Relaxed crystal structures

Sr3BiN (P63/mmc), relaxed in r2SCAN:
{"group": "P6_3/mmc", "cell": {"a": 7.331, "c": 6.371}, "sites": [["Sr", "6h", 0.8463, 0.6926, 0.25], ["Bi", "2c", "1/3", "2/3", 0.25], ["N", "2a", 0, 0, 0]]}

Zr3AuN (Cmcm), relaxed in r2SCAN:
{"group": "Cmcm", "cell": {"a": 3.37, "b": 11.545, "c": 9.031}, "sites": [["Zr", "4c", 0, 0.0482, 0.25], ["Zr", "8f", 0, 0.3747, 0.0489], ["Au", "4c", 0, 0.7508, 0.25], ["N", "4a", 0, 0, 0]]}
